Relaxed surfaces of OZn3F4 (P-4m2)

Miller indices refer to the conventional cell with roughly a = 3.2 Å, c = 11.4 Å. A slab's termination, or an adsorbate's site, needn't be the most stable one. Unless it was free, the lattice is the bulk crystal's, which may come from another functional.

A (001) slab (8 F, 2 O and 6 Zn atoms), relaxed in r2SCAN+rVV10 with the first 7 atoms held:
16
Lattice="3.3432 0 0 0 3.3432 0 0 0 32.0551" pbc="T T F"
F 0 1.672 13.103
Zn 0 0 14.013
F 1.672 0 14.924
F 1.672 1.672 17.131
Zn 1.672 0 18.056
O 0 0 19.094
Zn 0 1.672 20.133
F 1.672 1.672 6.963
Zn 1.672 0 7.897
O 0 0 8.932
Zn 0 1.672 9.968
F 1.672 1.672 10.887
F 1.672 1.672 21.051
F 0 1.672 23.272
Zn 0 0 24.178
F 1.672 0 25.087

A (001) slab (12 F, 3 O and 9 Zn atoms), relaxed in r2SCAN+rVV10 with the first 8 atoms held:
24
Lattice="3.3432 0 0 0 3.3432 0 0 0 42.2166" pbc="T T F"
F 1.672 1.672 17.131
Zn 1.672 0 18.056
O 0 0 19.094
Zn 0 1.672 20.133
F 1.672 1.672 21.057
F 0 1.672 23.265
Zn 0 0 24.175
F 1.672 0 25.085
F 1.672 1.672 6.963
Zn 1.672 0 7.896
O 0 0 8.932
Zn 0 1.672 9.968
F 1.672 1.672 10.886
F 0 1.672 13.105
Zn 0 0 14.012
F 1.672 0 14.919
F 1.672 1.672 27.297
Zn 1.672 0 28.217
O 0 0 29.253
Zn 0 1.672 30.29
F 1.672 1.672 31.209
F 0 1.672 33.431
Zn 0 0 34.337
F 1.672 0 35.247
